Relaxed point defects in CaSnAlN3 (R3m)

Each is one defect in a periodic cell, named by the atoms that it adds and removes. Nearby atoms may have rearranged, and its site needn't be the most stable one. Unless it was free, the lattice is the bulk crystal's, which may come from another functional.

Sn in place of one Al atom (Al24Ca25N75Sn26, charge +1), relaxed in r2SCAN:
150
Lattice="8.0932 4.6726 -8.1375 -8.0932 4.6726 -8.1375 0 9.3452 8.1375" pbc="T T T"
Ca -1.616 8.413 -14.51
Ca 1.615 8.413 -14.51
Ca 0 11.211 -14.51
Sn 0 9.345 -11.767
N -1.618 8.411 -10.696
N 1.618 8.411 -10.696
N 0 11.214 -10.696
Al -6.477 5.605 -8.859
Al -3.246 5.615 -8.86
Al 0 5.615 -8.865
Al 3.246 5.615 -8.859
Al 6.477 5.605 -8.858
Al -4.854 8.399 -8.86
Al -1.619 8.41 -8.865
Al 1.619 8.41 -8.865
Al 4.853 8.399 -8.859
Al -3.23 11.21 -8.865
Al 0 11.214 -8.865
Al 3.23 11.21 -8.865
Al -1.607 14.021 -8.86
Al 1.607 14.021 -8.86
Al 0 16.824 -8.859
N -1.627 4.684 -8.148
N 1.627 4.683 -8.148
N -3.239 7.474 -8.146
N 0 7.475 -8.149
N 3.239 7.474 -8.146
N -4.85 10.266 -8.148
N -1.619 10.279 -8.149
N 1.619 10.279 -8.149
N 4.85 10.266 -8.148
N -3.223 13.084 -8.148
N 0 13.085 -8.146
N 3.223 13.085 -8.148
Ca -3.248 3.746 -6.368
Ca 3.247 3.746 -6.368
Ca 0 3.752 -6.364
Ca -4.859 6.54 -6.37
Ca -1.628 6.54 -6.394
Ca 1.627 6.54 -6.394
Ca 4.859 6.54 -6.371
Ca -6.474 9.334 -6.368
Ca -3.244 9.339 -6.394
Ca 0 9.346 -6.399
Ca 3.243 9.339 -6.394
Ca 6.473 9.334 -6.368
Ca -4.844 12.142 -6.363
Ca 4.844 12.143 -6.363
Ca -1.616 12.159 -6.394
Ca 1.615 12.159 -6.394
Ca -3.227 14.958 -6.367
Ca 0 14.957 -6.37
Ca 3.226 14.958 -6.367
N -6.473 5.607 -4.906
N -3.234 5.608 -4.903
N 0 5.604 -4.92
N 3.235 5.608 -4.903
N 6.474 5.607 -4.905
N -4.854 8.413 -4.904
N -1.625 8.406 -4.932
N 1.626 8.406 -4.933
N 4.855 8.413 -4.903
N -3.24 11.216 -4.92
N 0 11.222 -4.932
N 3.24 11.216 -4.919
N -1.619 14.016 -4.904
N 1.62 14.015 -4.903
N 0.001 16.821 -4.906
Sn 0 7.44 -3.7
Sn -1.649 10.297 -3.7
Sn 1.65 10.297 -3.7
Sn -4.859 4.674 -3.628
Sn -1.625 4.671 -3.628
Sn 1.625 4.671 -3.628
Sn 4.859 4.674 -3.628
Sn -6.475 7.472 -3.628
Sn -3.238 7.476 -3.635
Sn 3.238 7.476 -3.635
Sn 6.475 7.473 -3.628
Sn -4.86 10.275 -3.628
Sn 4.86 10.275 -3.628
Sn -3.235 13.089 -3.628
Sn 0 13.084 -3.635
Sn 3.236 13.089 -3.628
Sn -1.615 15.889 -3.628
Sn 1.616 15.889 -3.628
N 0 9.345 -2.712
N -3.239 3.741 -2.555
N 0 3.744 -2.558
N 3.239 3.74 -2.555
N -4.853 6.543 -2.558
N 4.853 6.543 -2.559
N -1.609 6.554 -2.563
N 1.608 6.553 -2.563
N -6.473 9.342 -2.555
N -3.222 9.348 -2.563
N 3.222 9.348 -2.563
N 6.473 9.342 -2.555
N -4.851 12.145 -2.558
N -1.613 12.134 -2.563
N 1.613 12.134 -2.563
N 4.85 12.145 -2.558
N 0 14.949 -2.559
N -3.234 14.952 -2.555
N 3.234 14.953 -2.555
Al 0 3.726 -0.722
Al -1.64 6.483 -0.73
Al 1.64 6.482 -0.73
Sn 0.001 9.344 -0.739
Al -3.299 9.356 -0.73
Al 3.299 9.356 -0.73
Al -4.867 12.155 -0.723
Al -1.659 12.196 -0.73
Al 1.658 12.196 -0.73
Al 4.866 12.154 -0.722
N -1.618 2.8 -0.007
N 1.618 2.8 -0.007
N 0 5.603 -0.009
N -1.716 8.355 0.029
N 1.717 8.354 0.029
N -6.477 11.216 -0.007
N -3.241 11.216 -0.009
N 3.24 11.215 -0.009
N 6.477 11.215 -0.007
N -0.001 11.325 0.029
N -4.859 14.019 -0.007
N 4.859 14.018 -0.007
Ca 0 7.444 1.808
Ca -1.647 10.297 1.807
Ca 1.646 10.297 1.807
N 0.001 3.738 3.234
N -1.622 6.538 3.236
N 1.624 6.538 3.236
N -3.242 9.343 3.236
N 0 9.345 3.215
N 3.243 9.343 3.236
N -4.855 12.149 3.234
N 4.856 12.149 3.234
N -1.619 12.154 3.236
N 1.62 12.154 3.236
Sn 0 5.6 4.517
Sn -1.622 8.409 4.515
Sn 1.622 8.409 4.515
Sn -3.243 11.217 4.518
Sn 0 11.218 4.515
Sn 3.243 11.217 4.517
N 0 7.476 5.579
N -1.619 10.28 5.58
N 1.619 10.28 5.579
N 0 9.345 8.13

One Ca vacancy (Al25Ca24N75Sn25, charge -2), relaxed in r2SCAN:
149
Lattice="8.0932 4.6726 -8.1375 -8.0932 4.6726 -8.1375 0 9.3452 8.1375" pbc="T T T"
Ca -1.625 8.408 -14.511
Ca 1.624 8.409 -14.511
Ca 0 11.222 -14.511
Sn -0.001 9.346 -11.772
N -1.622 8.41 -10.704
N 1.62 8.41 -10.704
N -0.001 11.217 -10.704
Al -6.468 5.611 -8.851
Al 0 5.607 -8.876
Al 6.467 5.611 -8.851
Al -1.566 8.441 -8.85
Al 1.565 8.441 -8.85
Al -3.238 11.214 -8.876
Al 3.237 11.214 -8.876
Al -0.001 16.813 -8.851
Al -3.219 5.619 -8.85
Al 3.218 5.619 -8.85
Al -4.837 8.421 -8.85
Al 4.836 8.421 -8.85
Al 0 11.153 -8.85
Al -1.618 13.996 -8.85
Al 1.617 13.996 -8.85
N 0 7.432 -8.228
N -1.656 10.301 -8.227
N 1.656 10.301 -8.227
N -4.852 4.675 -8.141
N 4.852 4.675 -8.141
N -3.223 7.484 -8.137
N 3.223 7.484 -8.138
N 0 13.067 -8.137
Ca -3.223 3.76 -6.37
Ca -0.001 3.766 -6.375
Ca 3.222 3.76 -6.371
Ca -4.826 6.56 -6.365
Ca 4.825 6.56 -6.365
Ca -1.546 6.665 -6.375
Ca 1.545 6.665 -6.375
Ca -6.449 9.349 -6.371
Ca -3.096 9.348 -6.375
Ca 3.095 9.348 -6.375
Ca 6.448 9.349 -6.371
Ca -1.55 12.026 -6.375
Ca 1.549 12.026 -6.375
Ca -4.833 12.136 -6.375
Ca 4.832 12.137 -6.375
Ca -3.227 14.93 -6.371
Ca -0.001 14.918 -6.365
Ca 3.226 14.93 -6.37
N -6.469 5.61 -4.919
N -3.218 5.61 -4.912
N 0.001 5.609 -4.906
N 3.22 5.61 -4.911
N 6.47 5.61 -4.919
N -4.844 8.425 -4.912
N 4.845 8.425 -4.911
N -3.235 11.214 -4.906
N 3.236 11.214 -4.906
N -1.625 14.001 -4.912
N 1.626 14.001 -4.912
N 0.001 16.816 -4.919
N -1.643 8.397 -4.817
N 1.644 8.397 -4.817
N 0 11.244 -4.817
Sn -4.851 4.677 -3.633
Sn -1.616 4.69 -3.629
Sn 1.616 4.69 -3.629
Sn 4.85 4.677 -3.633
Sn -6.468 7.479 -3.633
Sn -3.215 7.49 -3.614
Sn 0 7.511 -3.642
Sn 3.214 7.49 -3.613
Sn 6.468 7.479 -3.633
Sn -4.84 10.274 -3.629
Sn -1.589 10.263 -3.642
Sn 1.588 10.263 -3.642
Sn 4.839 10.274 -3.629
Sn -3.224 13.073 -3.629
Sn 0 13.057 -3.614
Sn 3.223 13.073 -3.629
Sn -1.618 15.88 -3.633
Sn 1.617 15.88 -3.633
N -3.238 3.74 -2.552
N -0.001 3.74 -2.551
N 3.237 3.74 -2.552
N -4.839 6.552 -2.575
N 4.838 6.552 -2.575
N -6.474 9.345 -2.552
N 6.473 9.345 -2.552
N -4.855 12.149 -2.551
N 4.854 12.149 -2.551
N -0.001 14.933 -2.576
N -3.237 14.952 -2.552
N 3.235 14.952 -2.552
N -1.606 6.531 -2.534
N 1.604 6.532 -2.534
N -0.001 9.346 -2.517
N -3.24 9.363 -2.534
N 3.239 9.363 -2.534
N -1.635 12.143 -2.534
N 1.634 12.143 -2.534
Al -0.001 3.743 -0.716
Al -1.617 6.538 -0.71
Al 1.616 6.538 -0.709
Al -3.24 9.349 -0.709
Al 0 9.345 -0.7
Al 3.239 9.349 -0.709
Al -4.852 12.146 -0.716
Al -1.623 12.149 -0.71
Al 1.622 12.149 -0.71
Al 4.851 12.146 -0.716
N -1.623 2.806 -0.003
N 1.623 2.806 -0.003
N -3.237 5.61 -0.005
N 0 5.604 0.014
N 3.237 5.61 -0.005
N -4.853 8.409 -0.005
N -1.62 8.41 0.015
N 1.62 8.41 0.015
N 4.853 8.409 -0.005
N -6.475 11.209 -0.003
N -3.24 11.215 0.014
N 0 11.216 0.015
N 3.24 11.215 0.014
N 6.475 11.209 -0.003
N -1.616 14.016 -0.005
N 1.616 14.016 -0.005
Ca 0 7.473 1.774
Ca -1.622 10.283 1.774
Ca 1.622 10.283 1.774
N 0.001 3.745 3.228
N -1.62 6.545 3.238
N 1.621 6.545 3.238
N -3.235 9.342 3.238
N 0 9.346 3.24
N 3.236 9.342 3.238
N -4.849 12.146 3.227
N -1.615 12.149 3.238
N 1.615 12.149 3.238
N 4.85 12.146 3.228
Sn 0 5.604 4.512
Sn -1.624 8.408 4.513
Sn 1.623 8.408 4.513
Sn -3.24 11.216 4.512
Sn 0 11.22 4.513
Sn 3.24 11.216 4.512
N -0.001 7.476 5.588
N -1.62 10.281 5.588
N 1.619 10.28 5.588
N 0 9.345 8.135

Al in place of one Sn atom (Al26Ca25N75Sn24, charge -1), relaxed in r2SCAN:
150
Lattice="8.0932 4.6726 -8.1375 -8.0932 4.6726 -8.1375 0 9.3452 8.1375" pbc="T T T"
Ca -1.595 8.425 -14.471
Ca 1.596 8.424 -14.471
Ca 0 11.188 -14.471
N 0.002 7.51 -13.027
N -1.591 10.265 -13.03
N 1.59 10.262 -13.026
Al 0.005 9.344 -11.726
N -1.521 8.465 -10.728
N 1.525 8.465 -10.728
N 0.002 11.104 -10.728
Al -6.473 5.606 -8.856
Al -3.234 5.611 -8.863
Al 0.001 5.607 -8.859
Al 3.236 5.611 -8.863
Al 6.476 5.606 -8.856
Al -4.849 8.409 -8.863
Al -1.601 8.42 -8.898
Al 1.603 8.42 -8.898
Al 4.852 8.41 -8.863
Al -3.236 11.213 -8.86
Al 0.001 11.195 -8.898
Al 3.238 11.213 -8.859
Al -1.615 14.013 -8.863
Al 1.617 14.013 -8.863
Al 0.001 16.821 -8.856
N -3.229 7.479 -8.16
N 3.231 7.479 -8.16
N 0.001 13.074 -8.16
N 0.001 7.473 -8.146
N -1.62 10.28 -8.146
N 1.622 10.28 -8.146
Ca -3.246 3.745 -6.37
Ca 0.001 3.742 -6.369
Ca 3.248 3.746 -6.37
Ca -4.87 6.534 -6.36
Ca -1.621 6.548 -6.383
Ca 1.621 6.548 -6.383
Ca 4.869 6.535 -6.361
Ca -6.473 9.334 -6.37
Ca -3.233 9.34 -6.383
Ca 0.001 9.346 -6.39
Ca 3.234 9.341 -6.383
Ca 6.474 9.334 -6.37
Ca -4.852 12.147 -6.37
Ca -1.612 12.149 -6.383
Ca 1.613 12.149 -6.383
Ca 4.853 12.147 -6.37
Ca -3.226 14.958 -6.37
Ca 0 14.969 -6.359
Ca 3.227 14.958 -6.37
N -3.237 5.611 -4.909
N 0.001 5.61 -4.908
N 3.239 5.611 -4.908
N -4.852 8.408 -4.908
N -1.615 8.412 -4.909
N 1.617 8.412 -4.909
N 4.854 8.408 -4.908
N -3.233 11.212 -4.909
N 0.001 11.211 -4.909
N 3.236 11.212 -4.908
N -1.614 14.016 -4.908
N 1.616 14.016 -4.909
Sn -4.913 4.674 -3.625
Sn -1.631 4.677 -3.631
Sn 1.633 4.677 -3.631
Sn 4.917 4.673 -3.626
Sn -6.502 7.424 -3.625
Sn 6.504 7.424 -3.626
Sn -3.243 7.471 -3.634
Sn 0.001 7.476 -3.634
Sn 3.245 7.472 -3.634
Sn -4.858 10.266 -3.631
Sn -1.617 10.279 -3.634
Sn 1.619 10.279 -3.634
Sn 4.86 10.265 -3.631
Sn -3.226 13.092 -3.631
Sn 0.001 13.091 -3.634
Sn 3.228 13.092 -3.631
Sn -1.587 15.937 -3.625
Sn 1.589 15.936 -3.625
N -3.256 3.747 -2.561
N 0.001 3.745 -2.558
N 3.258 3.748 -2.561
N -4.851 6.543 -2.553
N -1.618 6.545 -2.557
N 1.62 6.545 -2.557
N 4.853 6.543 -2.553
N -6.475 9.323 -2.56
N -3.234 9.342 -2.557
N 0.001 9.345 -2.556
N 3.235 9.343 -2.557
N 6.477 9.322 -2.561
N -4.849 12.145 -2.557
N -1.614 12.147 -2.557
N 1.616 12.147 -2.557
N 4.851 12.145 -2.558
N 0.001 14.947 -2.553
N -3.218 14.964 -2.561
N 3.22 14.964 -2.561
Al 0.001 3.733 -0.72
Al -1.618 6.539 -0.721
Al 1.62 6.539 -0.721
Al -3.238 9.345 -0.722
Al 0.001 9.345 -0.721
Al 3.24 9.345 -0.721
Al -1.619 12.149 -0.722
Al 1.621 12.149 -0.721
Al -4.859 12.15 -0.719
Al 4.861 12.15 -0.72
N -1.62 2.803 -0.011
N 1.622 2.803 -0.011
N -3.235 5.607 -0.004
N 0.001 5.606 -0.005
N 3.237 5.607 -0.005
N -4.853 8.41 -0.004
N -1.617 8.41 -0.004
N 1.62 8.41 -0.004
N 4.856 8.41 -0.005
N -6.474 11.211 -0.011
N -3.236 11.213 -0.005
N 0.001 11.213 -0.004
N 3.239 11.214 -0.005
N 6.476 11.211 -0.011
N -4.853 14.019 -0.011
N -1.617 14.015 -0.004
N 1.62 14.015 -0.005
N 4.855 14.019 -0.012
Ca 0.001 7.472 1.767
Ca -1.621 10.282 1.767
Ca 1.623 10.282 1.767
N 0.001 3.737 3.229
N -1.617 6.538 3.232
N 1.62 6.538 3.232
N -3.238 9.346 3.232
N 0.001 9.345 3.234
N 3.241 9.346 3.232
N -4.855 12.149 3.23
N 4.858 12.149 3.229
N -1.62 12.15 3.232
N 1.622 12.15 3.232
Sn 0.001 5.589 4.51
Sn -1.622 8.408 4.512
Sn 1.624 8.408 4.512
Sn -3.251 11.222 4.51
Sn 0.001 11.218 4.512
Sn 3.254 11.223 4.51
N 0.001 7.469 5.581
N -1.624 10.283 5.58
N 1.626 10.283 5.581
N 0.001 9.344 8.124
